Relaxed structures from a DFT study of atomic I adsorbed on Si-terminated PtSi(011) (axes b < a < c) precovered with 3.8 CH2CHCH2 per nm²

They can include metastable forms and reference structures, such as a clean host or a free molecule. Learned potentials proposed many of the starting structures, and made any amorphous part.

A slab (C18H30IPt48Si48), relaxed in rev-vdW-DF2 with the first 48 atoms held:
145
Lattice="13.2958 0 0 -5.9615 11.8844 0 0 0 25" pbc="T T F"
Si 6.135 1.099 6
Si 12.101 1.52 6
Si 1.321 4.07 6
Si 7.286 4.491 6
Si -3.494 7.041 6
Si 2.472 7.462 6
Si 4.988 10.012 6
Si -2.342 10.433 6
Pt 3.877 0.831 6.859
Pt 8.06 2.352 6.859
Pt -0.938 3.802 6.859
Pt 3.245 5.323 6.859
Pt 7.544 6.773 6.859
Pt -1.569 8.294 6.859
Pt 2.729 9.744 6.859
Pt 6.912 11.265 6.859
Pt 10.164 0.376 7.21
Pt 1.167 1.826 7.21
Pt 5.35 3.347 7.21
Pt 9.648 4.797 7.21
Pt 0.535 6.318 7.21
Pt 4.834 7.768 7.21
Pt -4.279 9.289 7.21
Pt 0.019 10.739 7.21
Si 7.906 0.108 8.069
Si 10.422 2.658 8.069
Si 3.091 3.079 8.069
Si 5.607 5.629 8.069
Si -1.723 6.051 8.069
Si 0.793 8.601 8.069
Si 6.758 9.022 8.069
Si -4.021 11.572 8.069
Si 4.608 0.151 9.099
Si 7.124 2.701 9.099
Si -0.206 3.122 9.099
Si 2.31 5.672 9.099
Si 8.275 6.093 9.099
Si -2.505 8.643 9.099
Si 3.461 9.065 9.099
Si 5.977 11.615 9.099
Pt 0.567 0.984 9.958
Pt 4.866 2.433 9.958
Pt 9.049 3.955 9.958
Pt 0.051 5.405 9.958
Pt 4.234 6.926 9.958
Pt 8.533 8.376 9.958
Pt -0.58 9.897 9.958
Pt 3.719 11.347 9.958
Pt 6.943 0.468 10.272
Pt 11.181 1.955 10.264
Pt 2.119 3.443 10.279
Pt 6.364 4.926 10.251
Pt -2.689 6.411 10.261
Pt 1.554 7.897 10.259
Pt 5.789 9.376 10.254
Pt -3.268 10.875 10.256
Si 2.843 1.3 11.078
Si 8.94 1.645 11.081
Si -1.959 4.263 11.078
Si 4.119 4.617 11.082
Si 6.531 7.225 11.093
Si -0.686 7.582 11.077
Si 1.707 10.203 11.09
Si 7.77 10.57 11.09
Si -0.441 1.179 12.305
Si 5.513 1.635 12.281
Si 8.043 4.175 12.296
Si 0.692 4.58 12.302
Si 3.198 7.117 12.301
Si 9.192 7.552 12.273
Si -1.571 10.095 12.285
Si 4.357 10.528 12.289
Pt 5.704 3.953 13.027
Pt 10.034 5.362 13.03
Pt 0.873 6.898 13.045
Pt 5.188 8.305 12.997
Pt -3.919 9.868 13.006
Pt 3.582 0.4 13.143
Pt 10.498 0.962 13.056
Pt 1.537 2.369 13.104
Pt 0.384 11.312 13.059
Pt 7.811 1.888 13.16
Pt -1.25 3.359 13.161
Pt 2.994 4.823 13.17
Pt 7.249 6.36 13.212
Pt -1.806 7.806 13.159
Pt 2.406 9.315 13.19
Pt 6.642 10.77 13.216
Si 1.327 0.114 14.092
Si 3.834 2.708 14.117
Si 9.762 3.138 14.115
Si -1.017 5.66 14.13
Si 4.942 6.089 14.109
Si 7.503 8.652 14.091
Si 0.123 9.061 14.13
Si 2.638 11.625 14.081
C 6.884 10.65 15.546
H 5.841 10.837 15.823
C -5.457 11.796 15.808
H 4.718 1.323 15.92
C 4.321 2.354 15.939
H 0.72 3.726 15.878
C 7.376 9.254 15.89
H -2.432 9.505 15.95
H -0.051 0.844 16.005
C 9.423 3.417 15.978
C -0.6 5.484 16
C 4.676 6.212 16
C -0.245 9.208 15.999
H 7.28 3.872 16.142
H 0.207 6.226 16.143
H 5.156 3.021 16.21
H 2.577 5.583 16.207
C 8.275 4.311 16.277
H -0.283 8.162 16.347
H 9.278 2.413 16.41
H 10.367 3.823 16.371
C -0.117 4.144 16.448
H 5.092 5.258 16.377
H 5.319 7.024 16.374
H 6.615 8.682 16.443
H 8.324 9.234 16.448
C -1.504 9.913 16.373
C 3.273 6.386 16.473
H 0.632 9.684 16.468
C 8.375 5.595 16.647
H -1.471 5.821 16.589
I 3.079 11.39 16.563
H -4.751 11.605 16.634
H 2.301 1.874 16.684
H 9.346 6.084 16.763
C 3.188 2.483 16.898
H 7.492 6.2 16.853
C 2.841 7.426 17.191
C -1.561 10.982 17.175
H -2.509 11.454 17.437
C -0.607 3.457 17.486
H 1.805 7.498 17.528
H 3.507 8.245 17.472
H -0.657 11.42 17.607
H -0.194 2.489 17.774
C 3.176 3.285 17.967
H -1.431 3.838 18.096
H 4.035 3.91 18.222
H 2.305 3.352 18.62

A slab (C18H30IPt48Si48), relaxed in rev-vdW-DF2 with the first 48 atoms held:
145
Lattice="13.2958 0 0 -5.9615 11.8844 0 0 0 25" pbc="T T F"
Si 6.135 1.099 6
Si 12.101 1.52 6
Si 1.321 4.07 6
Si 7.286 4.491 6
Si -3.494 7.041 6
Si 2.472 7.462 6
Si 4.988 10.012 6
Si -2.342 10.433 6
Pt 3.877 0.831 6.859
Pt 8.06 2.352 6.859
Pt -0.938 3.802 6.859
Pt 3.245 5.323 6.859
Pt 7.544 6.773 6.859
Pt -1.569 8.294 6.859
Pt 2.729 9.744 6.859
Pt 6.912 11.265 6.859
Pt 10.164 0.376 7.21
Pt 1.167 1.826 7.21
Pt 5.35 3.347 7.21
Pt 9.648 4.797 7.21
Pt 0.535 6.318 7.21
Pt 4.834 7.768 7.21
Pt -4.279 9.289 7.21
Pt 0.019 10.739 7.21
Si 7.906 0.108 8.069
Si 10.422 2.658 8.069
Si 3.091 3.079 8.069
Si 5.607 5.629 8.069
Si -1.723 6.051 8.069
Si 0.793 8.601 8.069
Si 6.758 9.022 8.069
Si -4.021 11.572 8.069
Si 4.608 0.151 9.099
Si 7.124 2.701 9.099
Si -0.206 3.122 9.099
Si 2.31 5.672 9.099
Si 8.275 6.093 9.099
Si -2.505 8.643 9.099
Si 3.461 9.065 9.099
Si 5.977 11.615 9.099
Pt 0.567 0.984 9.958
Pt 4.866 2.433 9.958
Pt 9.049 3.955 9.958
Pt 0.051 5.405 9.958
Pt 4.234 6.926 9.958
Pt 8.533 8.376 9.958
Pt -0.58 9.897 9.958
Pt 3.719 11.347 9.958
Pt 6.943 0.466 10.266
Pt 11.182 1.954 10.264
Pt 2.121 3.435 10.251
Pt 6.36 4.933 10.257
Pt -2.69 6.412 10.267
Pt 1.553 7.895 10.257
Pt 5.788 9.384 10.276
Pt -3.265 10.868 10.257
Si 2.863 1.285 11.091
Si 8.943 1.641 11.074
Si -1.961 4.266 11.085
Si 4.101 4.628 11.092
Si 6.512 7.241 11.078
Si -0.69 7.587 11.077
Si 1.707 10.2 11.081
Si 7.788 10.556 11.085
Si -0.465 1.171 12.299
Si 5.525 1.613 12.273
Si 8.057 4.153 12.286
Si 0.676 4.592 12.301
Si 3.225 7.126 12.303
Si 9.178 7.575 12.287
Si -1.587 10.118 12.297
Si 4.378 10.516 12.286
Pt 1.523 2.367 12.993
Pt 5.705 3.93 13.009
Pt 0.871 6.913 13.039
Pt 0.402 11.302 13.037
Pt 10.504 0.949 13.064
Pt 10.017 5.369 13.061
Pt 7.252 6.34 13.144
Pt 5.209 8.31 13.091
Pt -3.924 9.885 13.053
Pt 3.584 0.417 13.206
Pt 7.826 1.871 13.155
Pt -1.265 3.362 13.169
Pt 2.968 4.833 13.216
Pt -1.822 7.826 13.151
Pt 2.425 9.309 13.171
Pt 6.67 10.767 13.173
Si 1.287 0.151 14.11
Si 3.83 2.714 14.09
Si 9.765 3.129 14.139
Si -1.023 5.689 14.11
Si 4.989 6.06 14.091
Si 7.49 8.646 14.13
Si 0.128 9.064 14.11
Si 2.66 11.606 14.083
C 3.194 4.721 15.542
H 2.154 4.905 15.83
C 4.151 5.87 15.803
C 3.687 3.323 15.888
H 7.183 3.411 15.857
C 1.023 0.278 15.998
C 9.37 3.196 16.009
C -0.833 5.487 16.007
H 3.6 6.807 15.989
H 7.971 7.175 16.027
C 7.821 8.271 15.985
C -0.197 9.294 15.979
H 12.128 0.438 16.131
H -2.31 9.889 16.136
H -0.785 4.395 16.175
H 9.38 2.127 16.297
H -2.978 5.934 16.288
H 0.129 5.908 16.345
H 8.769 8.742 16.293
C -1.289 10.251 16.306
H -4.909 11.109 16.331
H 1.908 0.785 16.417
H 2.923 2.745 16.429
C 8.061 3.807 16.382
H -0.429 8.289 16.362
H 0.765 9.624 16.403
C -0.239 0.922 16.454
H 4.63 3.304 16.456
H 10.206 3.682 16.536
I 3.225 11.169 16.51
H 4.85 5.69 16.638
H 5.688 8.32 16.557
C -1.99 6.098 16.735
C -1.1 11.503 16.743
H 5.863 0.026 16.902
C 6.679 8.688 16.851
H 4.018 0.275 16.963
C -0.304 2.015 17.223
C 7.893 4.772 17.294
H 12.032 2.421 17.549
H 6.901 5.16 17.536
H 0.596 2.524 17.58
H 8.733 5.193 17.852
C -1.909 6.83 17.851
C 6.774 9.482 17.922
H -0.953 7.037 18.339
H -2.802 7.249 18.319
H 7.735 9.882 18.258
H 5.895 9.759 18.504

A slab (C18H30IPt48Si48), relaxed in rev-vdW-DF2 with the first 48 atoms held:
145
Lattice="13.2958 0 0 -5.9615 11.8844 0 0 0 25" pbc="T T F"
Si 6.135 1.099 6
Si 12.101 1.52 6
Si 1.321 4.07 6
Si 7.286 4.491 6
Si -3.494 7.041 6
Si 2.472 7.462 6
Si 4.988 10.012 6
Si -2.342 10.433 6
Pt 3.877 0.831 6.859
Pt 8.06 2.352 6.859
Pt -0.938 3.802 6.859
Pt 3.245 5.323 6.859
Pt 7.544 6.773 6.859
Pt -1.569 8.294 6.859
Pt 2.729 9.744 6.859
Pt 6.912 11.265 6.859
Pt 10.164 0.376 7.21
Pt 1.167 1.826 7.21
Pt 5.35 3.347 7.21
Pt 9.648 4.797 7.21
Pt 0.535 6.318 7.21
Pt 4.834 7.768 7.21
Pt -4.279 9.289 7.21
Pt 0.019 10.739 7.21
Si 7.906 0.108 8.069
Si 10.422 2.658 8.069
Si 3.091 3.079 8.069
Si 5.607 5.629 8.069
Si -1.723 6.051 8.069
Si 0.793 8.601 8.069
Si 6.758 9.022 8.069
Si -4.021 11.572 8.069
Si 4.608 0.151 9.099
Si 7.124 2.701 9.099
Si -0.206 3.122 9.099
Si 2.31 5.672 9.099
Si 8.275 6.093 9.099
Si -2.505 8.643 9.099
Si 3.461 9.065 9.099
Si 5.977 11.615 9.099
Pt 0.567 0.984 9.958
Pt 4.866 2.433 9.958
Pt 9.049 3.955 9.958
Pt 0.051 5.405 9.958
Pt 4.234 6.926 9.958
Pt 8.533 8.376 9.958
Pt -0.58 9.897 9.958
Pt 3.719 11.347 9.958
Pt 2.121 3.436 10.25
Pt 6.942 0.466 10.265
Pt 11.18 1.954 10.263
Pt 6.361 4.933 10.258
Pt -2.691 6.413 10.27
Pt 1.553 7.895 10.257
Pt 5.788 9.384 10.276
Pt -3.265 10.867 10.258
Si 2.864 1.285 11.089
Si 8.94 1.641 11.076
Si -1.961 4.267 11.081
Si 4.103 4.627 11.093
Si 6.512 7.241 11.078
Si -0.69 7.588 11.079
Si 1.707 10.2 11.081
Si 7.789 10.555 11.085
Si -0.463 1.168 12.295
Si 5.526 1.614 12.275
Si 8.056 4.153 12.289
Si 0.678 4.597 12.299
Si 3.224 7.127 12.303
Si 9.177 7.573 12.287
Si -1.588 10.118 12.297
Si 4.377 10.513 12.285
Pt 1.523 2.369 12.989
Pt 5.705 3.93 13.012
Pt 0.869 6.916 13.039
Pt 0.402 11.303 13.036
Pt 10.506 0.945 13.06
Pt 10.018 5.366 13.066
Pt 7.252 6.34 13.147
Pt 5.209 8.309 13.092
Pt -3.925 9.884 13.055
Pt 3.582 0.416 13.204
Pt 7.828 1.872 13.162
Pt -1.259 3.36 13.16
Pt 2.968 4.836 13.214
Pt -1.825 7.827 13.153
Pt 2.423 9.31 13.173
Pt 6.669 10.767 13.172
Si 1.285 0.153 14.109
Si 3.826 2.713 14.086
Si 9.774 3.117 14.129
Si -1.026 5.69 14.113
Si 4.989 6.058 14.094
Si 7.488 8.647 14.131
Si 0.125 9.066 14.111
Si 2.66 11.606 14.084
C 3.192 4.722 15.541
H 2.153 4.92 15.825
C 4.161 5.86 15.809
C 3.664 3.317 15.882
C 1.018 0.28 15.996
C 9.494 3.212 16.013
C -0.804 5.498 16.007
H 3.62 6.8 16.011
C 7.804 8.296 15.996
C -0.202 9.303 15.979
H 12.128 0.522 16.116
H 8.143 4.955 16.14
H 7.96 7.203 16.055
H -0.726 4.408 16.181
H -2.31 9.909 16.162
H 0.158 5.94 16.319
H 8.748 8.772 16.308
C -1.285 10.272 16.302
H -4.954 11.109 16.322
H 1.918 0.752 16.423
H 9.516 2.175 16.385
H 2.884 2.743 16.405
H 10.394 3.719 16.401
H -2.948 5.928 16.356
H -0.442 8.303 16.369
H 0.764 9.629 16.401
C -0.223 0.964 16.455
H 4.602 3.279 16.453
C 8.262 3.915 16.472
H 5.664 8.354 16.542
I 3.227 11.166 16.51
H 4.867 5.666 16.634
C -1.084 11.536 16.697
H 5.884 0.06 16.819
C -1.948 6.09 16.774
C 6.652 8.719 16.848
H 4.042 0.318 16.915
C -0.252 2.04 17.249
C 7.32 3.37 17.247
H 7.39 2.335 17.593
H -1.196 2.475 17.581
H 0.665 2.505 17.623
H 6.455 3.947 17.577
C -1.842 6.804 17.899
C 6.739 9.518 17.916
H 7.697 9.915 18.262
H -0.874 7.011 18.363
H -2.725 7.203 18.401
H 5.854 9.802 18.486

A slab (C18H30IPt48Si48), relaxed in rev-vdW-DF2 with the first 48 atoms held:
145
Lattice="13.2958 0 0 -5.9615 11.8844 0 0 0 25" pbc="T T F"
Si 6.135 1.099 6
Si 12.101 1.52 6
Si 1.321 4.07 6
Si 7.286 4.491 6
Si -3.494 7.041 6
Si 2.472 7.462 6
Si 4.988 10.012 6
Si -2.342 10.433 6
Pt 3.877 0.831 6.859
Pt 8.06 2.352 6.859
Pt -0.938 3.802 6.859
Pt 3.245 5.323 6.859
Pt 7.544 6.773 6.859
Pt -1.569 8.294 6.859
Pt 2.729 9.744 6.859
Pt 6.912 11.265 6.859
Pt 10.164 0.376 7.21
Pt 1.167 1.826 7.21
Pt 5.35 3.347 7.21
Pt 9.648 4.797 7.21
Pt 0.535 6.318 7.21
Pt 4.834 7.768 7.21
Pt -4.279 9.289 7.21
Pt 0.019 10.739 7.21
Si 7.906 0.108 8.069
Si 10.422 2.658 8.069
Si 3.091 3.079 8.069
Si 5.607 5.629 8.069
Si -1.723 6.051 8.069
Si 0.793 8.601 8.069
Si 6.758 9.022 8.069
Si -4.021 11.572 8.069
Si 4.608 0.151 9.099
Si 7.124 2.701 9.099
Si -0.206 3.122 9.099
Si 2.31 5.672 9.099
Si 8.275 6.093 9.099
Si -2.505 8.643 9.099
Si 3.461 9.065 9.099
Si 5.977 11.615 9.099
Pt 0.567 0.984 9.958
Pt 4.866 2.433 9.958
Pt 9.049 3.955 9.958
Pt 0.051 5.405 9.958
Pt 4.234 6.926 9.958
Pt 8.533 8.376 9.958
Pt -0.58 9.897 9.958
Pt 3.719 11.347 9.958
Pt 5.789 9.378 10.246
Pt 6.945 0.47 10.272
Pt 11.18 1.954 10.259
Pt 2.12 3.447 10.277
Pt 6.36 4.923 10.267
Pt -2.689 6.411 10.267
Pt 1.554 7.897 10.258
Pt -3.268 10.872 10.252
Si 2.844 1.303 11.064
Si 8.936 1.649 11.084
Si -1.962 4.264 11.078
Si 4.121 4.61 11.103
Si 6.534 7.225 11.085
Si -0.684 7.58 11.079
Si 1.707 10.204 11.089
Si 7.771 10.568 11.086
Si -0.442 1.176 12.297
Si 5.509 1.642 12.287
Si 8.037 4.173 12.31
Si 0.705 4.584 12.3
Si 3.202 7.115 12.302
Si 9.193 7.541 12.274
Si -1.569 10.085 12.284
Si 4.352 10.526 12.285
Pt 10.497 0.959 13.039
Pt 0.878 6.899 13.041
Pt 5.199 8.311 12.97
Pt -3.922 9.856 12.999
Pt 3.577 0.385 13.113
Pt 1.54 2.369 13.083
Pt -1.242 3.355 13.15
Pt 5.697 3.94 13.096
Pt 10.032 5.353 13.053
Pt 0.38 11.316 13.056
Pt 7.813 1.892 13.172
Pt 3.003 4.826 13.197
Pt 7.249 6.351 13.204
Pt -1.804 7.797 13.163
Pt 2.402 9.314 13.188
Pt 6.642 10.771 13.208
Si 1.327 0.11 14.075
Si 3.811 2.683 14.138
Si 9.78 3.126 14.12
Si -1.001 5.653 14.13
Si 4.947 6.113 14.118
Si 7.498 8.648 14.089
Si 0.119 9.065 14.129
Si 2.635 11.625 14.081
C 6.881 10.659 15.54
H 5 1.374 15.803
H 5.839 10.85 15.814
C -5.461 11.809 15.791
C 4.147 2.065 15.927
H 0.904 3.821 15.863
C 7.367 9.262 15.888
H -0.056 0.86 15.97
C 9.605 3.337 16.007
C -0.539 5.478 15.99
C 4.702 6.404 15.986
H 3.949 8.482 16.048
H -2.442 9.19 16.012
C -0.233 9.215 16
H 0.235 6.255 16.121
H 3.266 1.45 16.178
H 10.372 4.075 16.282
H 5.727 6.656 16.318
H 9.911 2.359 16.42
H 7.479 2.984 16.44
C 0.024 4.165 16.421
H 4.43 5.44 16.435
C 3.743 7.464 16.4
H -0.1 8.184 16.372
H 6.606 8.693 16.443
H 8.317 9.241 16.443
C -1.572 9.731 16.405
H 0.574 9.828 16.433
C 8.271 3.738 16.523
H -1.414 5.768 16.599
I 3.047 11.423 16.575
H -4.758 11.634 16.624
C 4.42 3.056 16.999
H 5.393 3.555 16.951
C 7.999 4.929 17.067
H 8.766 5.704 17.157
C 2.675 7.25 17.177
C -1.757 10.779 17.215
C -0.442 3.42 17.43
H 7.008 5.17 17.454
H 2.025 8.072 17.478
H -2.756 11.103 17.511
H 2.432 6.251 17.551
H -0.915 11.346 17.621
H 0.035 2.479 17.71
C 3.581 3.355 17.997
H -1.309 3.724 18.021
H 2.6 2.88 18.081
H 3.842 4.088 18.762
